Relaxed structures: CuHg2InTe4

Biaxial strain was applied to CuHg2InTe4 in the (010) plane. Positive strain is tensile. Indices refer to the conventional cell of the ordered crystal (Cm). The atoms and the rest of the lattice relaxed, so that the only stress is the imposed one.

CuHg2InTe4 (Cm), relaxed in r2SCAN (our DFT code):
{"group": "Cm", "cell": {"a": 16.812, "b": 4.514, "c": 7.811, "beta": 117.67}, "sites": [["Cu", "2a", 0.001, 0, 0.002], ["Hg", "2a", 0.2406, 0.5, 0.0606], ["Hg", "2a", 0.2451, 0, 0.608], ["In", "2a", 0.4951, 0, 0.5189], ["Te", "2a", 0.0533, 0.5, 0.9205], ["Te", "2a", 0.0545, 0, 0.3791], ["Te", "2a", 0.3065, 0, 0.3179], ["Te", "2a", 0.3265, 0.5, 0.8318]]}

CuHg2InTe4 (Cm), relaxed in N12 (VASP):
{"group": "Cm", "cell": {"a": 16.747, "b": 4.508, "c": 7.797, "beta": 117.72}, "sites": [["Cu", "2a", 0, 0, 0.999], ["Hg", "2a", 0.2417, 0.5, 0.0651], ["Hg", "2a", 0.2452, 0, 0.6065], ["In", "2a", 0.4962, 0, 0.5198], ["Te", "2a", 0.0531, 0.5, 0.9198], ["Te", "2a", 0.0539, 0, 0.3782], ["Te", "2a", 0.3072, 0, 0.3191], ["Te", "2a", 0.3253, 0.5, 0.8312]]}

CuHg2InTe4 (Cm), relaxed in vdW-DF (SIESTA):
{"group": "Cm", "cell": {"a": 17.388, "b": 4.691, "c": 8.074, "beta": 117.6}, "sites": [["Cu", "2a", 0.4974, 0.5, 0.9933], ["Hg", "2a", 0.2557, 0, 0.5782], ["Hg", "2a", 0.2566, 0.5, 0.1225], ["In", "2a", 0.0066, 0.5, 0.531], ["Te", "2a", 0.1751, 0, 0.1783], ["Te", "2a", 0.1951, 0.5, 0.7081], ["Te", "2a", 0.4443, 0, 0.809], ["Te", "2a", 0.4466, 0.5, 0.2733]]}

CuHg2InTe4 (Cm), +1.2% biaxial strain in the (010) plane, relaxed in r2SCAN (our DFT code):
{"group": "Cm", "cell": {"a": 17.013, "b": 4.467, "c": 7.905, "beta": 117.67}, "sites": [["Cu", "2a", 0.4998, 0.5, 0.0008], ["Hg", "2a", 0.2398, 0.5, 0.0604], ["Hg", "2a", 0.2451, 0, 0.607], ["In", "2a", 0.4951, 0, 0.518], ["Te", "2a", 0.0534, 0.5, 0.9172], ["Te", "2a", 0.0553, 0, 0.3777], ["Te", "2a", 0.3076, 0, 0.3218], ["Te", "2a", 0.3264, 0.5, 0.8359]]}

CuHg2InTe4 (Cm), +1.2% biaxial strain in the (010) plane, relaxed in PBEsol (our DFT code):
{"group": "Cm", "cell": {"a": 16.827, "b": 4.428, "c": 7.833, "beta": 117.68}, "sites": [["Cu", "2a", 0.4999, 0.5, 0.0012], ["Hg", "2a", 0.2405, 0.5, 0.0624], ["Hg", "2a", 0.2449, 0, 0.6054], ["In", "2a", 0.4956, 0, 0.5188], ["Te", "2a", 0.0533, 0.5, 0.92], ["Te", "2a", 0.0554, 0, 0.3748], ["Te", "2a", 0.3065, 0, 0.3205], ["Te", "2a", 0.3265, 0.5, 0.8356]]}

CuHg2InTe4 (Cm), +1.2% biaxial strain in the (010) plane, relaxed in vdW-DF (SIESTA):
{"group": "Cm", "cell": {"a": 17.598, "b": 4.648, "c": 8.173, "beta": 117.67}, "sites": [["Cu", "2a", 0.0009, 0, 0.9982], ["Hg", "2a", 0.2426, 0.5, 0.0658], ["Hg", "2a", 0.2447, 0, 0.6081], ["In", "2a", 0.4936, 0, 0.5167], ["Te", "2a", 0.055, 0, 0.3799], ["Te", "2a", 0.0553, 0.5, 0.9166], ["Te", "2a", 0.306, 0, 0.3206], ["Te", "2a", 0.3245, 0.5, 0.8328]]}

CuHg2InTe4 (Cm), +2.4% biaxial strain in the (010) plane, relaxed in r2SCAN (our DFT code):
{"group": "Cm", "cell": {"a": 17.214, "b": 4.426, "c": 7.999, "beta": 117.67}, "sites": [["Cu", "2a", 0.4987, 0.5, 0.9997], ["Hg", "2a", 0.2391, 0.5, 0.06], ["Hg", "2a", 0.2453, 0, 0.6058], ["In", "2a", 0.495, 0, 0.5175], ["Te", "2a", 0.0536, 0.5, 0.9145], ["Te", "2a", 0.056, 0, 0.377], ["Te", "2a", 0.3085, 0, 0.325], ["Te", "2a", 0.3264, 0.5, 0.8393]]}

CuHg2InTe4 (Cm), +2.4% biaxial strain in the (010) plane, relaxed in PBEsol (our DFT code):
{"group": "Cm", "cell": {"a": 17.027, "b": 4.384, "c": 7.926, "beta": 117.68}, "sites": [["Cu", "2a", 0.4987, 0.5, 0.0007], ["Hg", "2a", 0.2396, 0.5, 0.0619], ["Hg", "2a", 0.2451, 0, 0.6041], ["In", "2a", 0.4955, 0, 0.5182], ["Te", "2a", 0.0535, 0.5, 0.9173], ["Te", "2a", 0.0562, 0, 0.3738], ["Te", "2a", 0.3075, 0, 0.3237], ["Te", "2a", 0.3264, 0.5, 0.8391]]}

CuHg2InTe4 (Cm), +2.4% biaxial strain in the (010) plane, relaxed in vdW-DF (SIESTA):
{"group": "Cm", "cell": {"a": 17.807, "b": 4.601, "c": 8.27, "beta": 117.67}, "sites": [["Cu", "2a", 0.4994, 0.5, 0.998], ["Hg", "2a", 0.2417, 0.5, 0.0649], ["Hg", "2a", 0.245, 0, 0.6058], ["In", "2a", 0.4939, 0, 0.5169], ["Te", "2a", 0.0556, 0.5, 0.9146], ["Te", "2a", 0.0556, 0, 0.3789], ["Te", "2a", 0.3073, 0, 0.324], ["Te", "2a", 0.3241, 0.5, 0.8357]]}

CuHg2InTe4 (Cm), +3.6% biaxial strain in the (010) plane, relaxed in r2SCAN (our DFT code):
{"group": "Cm", "cell": {"a": 17.416, "b": 4.389, "c": 8.092, "beta": 117.67}, "sites": [["Cu", "2a", 0.4977, 0.5, 0.9984], ["Hg", "2a", 0.2385, 0.5, 0.0595], ["Hg", "2a", 0.2455, 0, 0.6047], ["In", "2a", 0.4949, 0, 0.5174], ["Te", "2a", 0.0538, 0.5, 0.9123], ["Te", "2a", 0.0565, 0, 0.3767], ["Te", "2a", 0.3094, 0, 0.3277], ["Te", "2a", 0.3262, 0.5, 0.8421]]}

CuHg2InTe4 (Cm), +3.6% biaxial strain in the (010) plane, relaxed in PBEsol (our DFT code):
{"group": "Cm", "cell": {"a": 17.227, "b": 4.344, "c": 8.019, "beta": 117.68}, "sites": [["Cu", "2a", 0.4978, 0.5, 0.0004], ["Hg", "2a", 0.239, 0.5, 0.0611], ["Hg", "2a", 0.2453, 0, 0.6027], ["In", "2a", 0.4954, 0, 0.5179], ["Te", "2a", 0.0536, 0.5, 0.9151], ["Te", "2a", 0.0568, 0, 0.3732], ["Te", "2a", 0.3084, 0, 0.3264], ["Te", "2a", 0.3263, 0.5, 0.8419]]}

CuHg2InTe4 (Cm), +3.6% biaxial strain in the (010) plane, relaxed in N12 (VASP):
{"group": "Cm", "cell": {"a": 17.35, "b": 4.391, "c": 8.079, "beta": 117.72}, "sites": [["Cu", "2a", 0.4964, 0.5, 0.9921], ["Hg", "2a", 0.24, 0.5, 0.0649], ["Hg", "2a", 0.2457, 0, 0.6047], ["In", "2a", 0.4959, 0, 0.5183], ["Te", "2a", 0.0539, 0.5, 0.9116], ["Te", "2a", 0.0559, 0, 0.3774], ["Te", "2a", 0.3099, 0, 0.3288], ["Te", "2a", 0.3249, 0.5, 0.8409]]}

CuHg2InTe4 (Cm), +3.6% biaxial strain in the (010) plane, relaxed in vdW-DF (SIESTA):
{"group": "Cm", "cell": {"a": 18.016, "b": 4.557, "c": 8.367, "beta": 117.67}, "sites": [["Cu", "2a", 0.499, 0.5, 0.9959], ["Hg", "2a", 0.2421, 0.5, 0.0653], ["Hg", "2a", 0.2441, 0, 0.605], ["In", "2a", 0.4934, 0, 0.5163], ["Te", "2a", 0.0559, 0, 0.3784], ["Te", "2a", 0.0565, 0.5, 0.9119], ["Te", "2a", 0.3077, 0, 0.3275], ["Te", "2a", 0.324, 0.5, 0.8384]]}

CuHg2InTe4 (Cm), +3.6% biaxial strain in the (010) plane, other dimensions held, relaxed in r2SCAN (our DFT code):
{"group": "Cm", "cell": {"a": 17.416, "b": 4.514, "c": 8.092, "beta": 117.67}, "sites": [["Cu", "2a", 0.4978, 0.5, 0.9975], ["Hg", "2a", 0.2387, 0.5, 0.0613], ["Hg", "2a", 0.2478, 0, 0.6075], ["In", "2a", 0.4953, 0, 0.517], ["Te", "2a", 0.0527, 0.5, 0.9136], ["Te", "2a", 0.0562, 0, 0.3797], ["Te", "2a", 0.3089, 0, 0.3237], ["Te", "2a", 0.3251, 0.5, 0.8386]]}

CuHg2InTe4 (Cm), +3.6% biaxial strain in the (010) plane, other dimensions held, relaxed in PBEsol (our DFT code):
{"group": "Cm", "cell": {"a": 17.227, "b": 4.476, "c": 8.019, "beta": 117.68}, "sites": [["Cu", "2a", 0.4981, 0.5, 0.9999], ["Hg", "2a", 0.2392, 0.5, 0.0632], ["Hg", "2a", 0.2475, 0, 0.6057], ["In", "2a", 0.4958, 0, 0.5173], ["Te", "2a", 0.0524, 0.5, 0.9164], ["Te", "2a", 0.0566, 0, 0.3759], ["Te", "2a", 0.3077, 0, 0.3219], ["Te", "2a", 0.3252, 0.5, 0.8383]]}

CuHg2InTe4 (Cm), +3.6% biaxial strain in the (010) plane, other dimensions held, relaxed in vdW-DF (SIESTA):
{"group": "Cm", "cell": {"a": 18.016, "b": 4.691, "c": 8.367, "beta": 117.67}, "sites": [["Cu", "2a", 0.4989, 0.5, 0.9961], ["Hg", "2a", 0.2414, 0.5, 0.0672], ["Hg", "2a", 0.2474, 0, 0.6068], ["In", "2a", 0.4944, 0, 0.5163], ["Te", "2a", 0.0544, 0.5, 0.9138], ["Te", "2a", 0.056, 0, 0.3813], ["Te", "2a", 0.3074, 0, 0.3222], ["Te", "2a", 0.3226, 0.5, 0.8351]]}
